Tetragonal Na2HgSiSe4 from first principles

Na2HgSiSe4 was built from Li2HgSiSe4 (I-42m; itself a constructed crystal) by replacing Li by Na.

How was it computed?
Structure relaxed by r2SCAN in our DFT code. Relaxed separately: the hybrid HSE06 (VASP) and PBEsol (our DFT code).

Computing times, on virtual CPUs of a shared AMD EPYC server
Method | k-points | One run
r2SCAN (our DFT code) | 6×6×6 | 84 s on 1 CPU
PBEsol (our DFT code) | 6×6×6 | 67 s on 1 CPU
r2SCAN+D3(BJ)-ATM (our DFT code) | 6×6×6 | 52 s on 1 CPU
HISS (our DFT code) | 3×3×3 | 91 s on 1 CPU
HSE06 (VASP) | 3×3×3 | not given
One run is the wall time to compute the 8-atom cell from scratch, at fixed geometry with those k-points, plus any analysis of its bands, orbitals and charges, which differs between methods. Semilocal runs correct the energies, forces and stresses of HISS (our DFT code) and HSE06 (VASP) for a coarse k-mesh, and a single run's time leaves them out.

Spin-orbit coupling is left out of the properties listed below, though the crystal holds Hg. The HSE06 k-mesh is coarse, which can put its gap about 0.05 eV off.

Where are the atoms?
The crystal is tetragonal (I-42m). Its primitive cell in POSCAR format:
Na2HgSiSe4
1.0
-2.9055 2.9055 6.6777
2.9055 -2.9055 6.6777
2.9055 2.9055 -6.6777
Na Si Se Hg
2 1 4 1
Direct
0.25 0.75 0.5
0.75 0.25 0.5
0.5 0.5 0
0.1767 0.6118 0
0.3882 0.3882 0.5649
0.6118 0.1767 0
0.8233 0.8233 0.4351
0 0 0

What is known of its stability?
At 0 K, r2SCAN finds no imaginary vibration at the zone centre, though PBEsol finds almost no stiffness against one strain.

What does the calculation predict?
Band gap (eV): r2SCAN gives 1.00, HSE06 gives 1.58, PBEsol gives 0.61
Formation energy (eV/atom): r2SCAN gives −0.766, HSE06 gives −0.753, PBEsol gives −0.620
Volume per atom (Å³): r2SCAN gives 28.19, HSE06 gives 28.29, PBEsol gives 27.81
Mean static permittivity: r2SCAN gives 10.9
Harmonic-mean electron mass (m_e): r2SCAN gives 0.191, HSE06 gives 0.194, PBEsol gives 0.165

In r2SCAN the gap is indirect; the valence edge is mainly Se p; the conduction edge is mainly Hg s, Na s, Se s and Se p. The hybrid HISS in our DFT code disagrees on the band gap, giving 2.01 eV.